Relaxed structures from a DFT study of these cases:
- WCl5 adsorbed on bare TiN(100)
- the reaction WCl5 → WCl4* + Cl* on bare TiN(100)

They can include metastable forms and reference structures, such as a clean host or a free molecule. Learned potentials proposed many of the starting structures, and made any amorphous part.

A slab (Cl5N52Ti52W, net moment 0.8 μB), relaxed in r2SCAN+rVV10 with the first 52 atoms held:
110
Lattice="10.77 0 0 0 10.77 0 0 0 25" pbc="T T F"
N 0 0 6
Ti 2.071 0.414 6
N 4.142 0.828 6
Ti 6.214 1.243 6
N 8.285 1.657 6
Ti 10.356 2.071 6
N 1.657 2.485 6
Ti 3.728 2.9 6
N 5.799 3.314 6
Ti 7.87 3.728 6
N 9.942 4.142 6
Ti 1.243 4.557 6
N 3.314 4.971 6
Ti 5.385 5.385 6
N 7.456 5.799 6
Ti 9.527 6.214 6
N 0.828 6.628 6
Ti 2.9 7.042 6
N 4.971 7.456 6
Ti 7.042 7.87 6
N 9.113 8.285 6
Ti 0.414 8.699 6
N 2.485 9.113 6
Ti 4.557 9.527 6
N 6.628 9.942 6
Ti 8.699 10.356 6
Ti 0 0 8.112
N 2.071 0.414 8.112
Ti 4.142 0.828 8.112
N 6.214 1.243 8.112
Ti 8.285 1.657 8.112
N 10.356 2.071 8.112
Ti 1.657 2.485 8.112
N 3.728 2.9 8.112
Ti 5.799 3.314 8.112
N 7.87 3.728 8.112
Ti 9.942 4.142 8.112
N 1.243 4.557 8.112
Ti 3.314 4.971 8.112
N 5.385 5.385 8.112
Ti 7.456 5.799 8.112
N 9.527 6.214 8.112
Ti 0.828 6.628 8.112
N 2.9 7.042 8.112
Ti 4.971 7.456 8.112
N 7.042 7.87 8.112
Ti 9.113 8.285 8.112
N 0.414 8.699 8.112
Ti 2.485 9.113 8.112
N 4.557 9.527 8.112
Ti 6.628 9.942 8.112
N 8.699 10.356 8.112
Ti 2.053 0.412 10.214
N 4.146 0.83 10.24
Ti 6.248 1.224 10.222
Ti 10.337 2.036 10.223
N 1.653 2.483 10.238
Ti 3.735 2.904 10.223
N 5.802 3.31 10.238
Ti 7.872 3.71 10.214
N 9.943 4.139 10.24
Ti 1.247 4.55 10.222
N 3.314 4.971 10.234
Ti 5.381 5.392 10.223
N 7.454 5.803 10.24
Ti 9.526 6.231 10.214
N 0.826 6.631 10.238
Ti 2.892 7.038 10.223
N 4.975 7.459 10.238
Ti 7.061 7.905 10.222
Ti 0.38 8.718 10.222
N 2.482 9.112 10.241
Ti 4.575 9.529 10.214
N 8.288 1.649 10.274
N 9.11 8.292 10.274
N 6.635 9.945 10.274
N 10.762 10.767 10.274
Ti 8.698 10.356 10.424
Ti 4.137 0.837 12.225
Ti 1.667 2.5 12.23
Ti 5.785 3.324 12.229
Ti 9.951 4.148 12.225
Ti 3.314 4.971 12.235
Ti 7.447 5.793 12.225
Ti 0.842 6.617 12.229
Ti 4.96 7.443 12.229
Ti 2.492 9.104 12.225
N 2.102 0.421 12.318
N 6.192 1.257 12.328
N 10.371 2.093 12.329
N 7.864 3.759 12.318
N 9.534 6.183 12.318
N 7.027 7.849 12.328
N 0.436 8.684 12.328
N 4.526 9.521 12.318
Ti 0.049 0.009 12.418
Ti 8.275 1.705 12.419
N 3.728 2.901 12.382
N 1.244 4.556 12.382
N 5.384 5.385 12.382
N 2.899 7.041 12.383
Ti 9.121 8.237 12.418
Ti 6.581 9.933 12.42
N 8.699 10.356 12.447
W 8.694 10.356 14.588
Cl 0.293 0.06 14.822
Cl 8.22 1.953 14.822
Cl 9.169 7.987 14.821
Cl 6.327 9.881 14.822
Cl 8.694 10.355 16.95

A slab (Cl5N52Ti52W, net moment 0.8 μB), relaxed in r2SCAN+rVV10 with the first 52 atoms held:
110
Lattice="10.77 0 0 0 10.77 0 0 0 25" pbc="T T F"
N 0 0 6
Ti 2.071 0.414 6
N 4.142 0.828 6
Ti 6.214 1.243 6
N 8.285 1.657 6
Ti 10.356 2.071 6
N 1.657 2.485 6
Ti 3.728 2.9 6
N 5.799 3.314 6
Ti 7.87 3.728 6
N 9.942 4.142 6
Ti 1.243 4.557 6
N 3.314 4.971 6
Ti 5.385 5.385 6
N 7.456 5.799 6
Ti 9.527 6.214 6
N 0.828 6.628 6
Ti 2.9 7.042 6
N 4.971 7.456 6
Ti 7.042 7.87 6
N 9.113 8.285 6
Ti 0.414 8.699 6
N 2.485 9.113 6
Ti 4.557 9.527 6
N 6.628 9.942 6
Ti 8.699 10.356 6
Ti 0 0 8.112
N 2.071 0.414 8.112
Ti 4.142 0.828 8.112
N 6.214 1.243 8.112
Ti 8.285 1.657 8.112
N 10.356 2.071 8.112
Ti 1.657 2.485 8.112
N 3.728 2.9 8.112
Ti 5.799 3.314 8.112
N 7.87 3.728 8.112
Ti 9.942 4.142 8.112
N 1.243 4.557 8.112
Ti 3.314 4.971 8.112
N 5.385 5.385 8.112
Ti 7.456 5.799 8.112
N 9.527 6.214 8.112
Ti 0.828 6.628 8.112
N 2.9 7.042 8.112
Ti 4.971 7.456 8.112
N 7.042 7.87 8.112
Ti 9.113 8.285 8.112
N 0.414 8.699 8.112
Ti 2.485 9.113 8.112
N 4.557 9.527 8.112
Ti 6.628 9.942 8.112
N 8.699 10.356 8.112
Ti 2.075 0.407 10.223
N 4.142 0.829 10.234
Ti 6.21 1.25 10.223
N 8.283 1.661 10.24
Ti 10.354 2.089 10.214
N 1.654 2.489 10.238
Ti 3.721 2.896 10.223
N 5.803 3.317 10.238
Ti 7.889 3.763 10.222
Ti 1.208 4.576 10.221
N 3.311 4.97 10.24
Ti 5.403 5.387 10.214
Ti 2.882 7.04 10.214
N 4.975 7.458 10.241
Ti 7.077 7.852 10.222
Ti 0.396 8.664 10.222
N 2.482 9.11 10.238
Ti 4.564 9.531 10.223
N 6.631 9.938 10.238
Ti 8.701 10.339 10.214
N 0.002 10.767 10.241
N 9.939 4.151 10.274
N 7.464 5.802 10.274
N 0.821 6.624 10.274
N 9.116 8.277 10.274
Ti 9.528 6.214 10.421
Ti 0.009 0.006 12.225
Ti 4.142 0.829 12.235
Ti 8.276 1.652 12.225
Ti 1.67 2.475 12.229
Ti 5.789 3.3 12.229
Ti 3.32 4.962 12.225
Ti 4.966 7.466 12.225
Ti 2.496 9.126 12.229
Ti 6.615 9.952 12.229
N 10.362 2.04 12.318
N 7.856 3.707 12.328
N 1.264 4.542 12.328
N 5.355 5.379 12.318
N 2.931 7.048 12.317
N 7.021 7.886 12.328
N 0.429 8.72 12.328
N 8.693 10.387 12.318
N 2.072 0.414 12.382
N 6.212 1.243 12.383
N 3.728 2.899 12.382
Ti 9.951 4.096 12.42
Ti 7.408 5.79 12.419
N 9.527 6.214 12.443
Ti 0.873 6.636 12.421
Ti 9.105 8.332 12.419
N 4.557 9.529 12.382
W 9.532 6.212 14.586
Cl 10.009 3.845 14.821
Cl 7.163 5.74 14.822
Cl 1.129 6.686 14.822
Cl 9.057 8.579 14.822
Cl 9.53 6.212 16.948
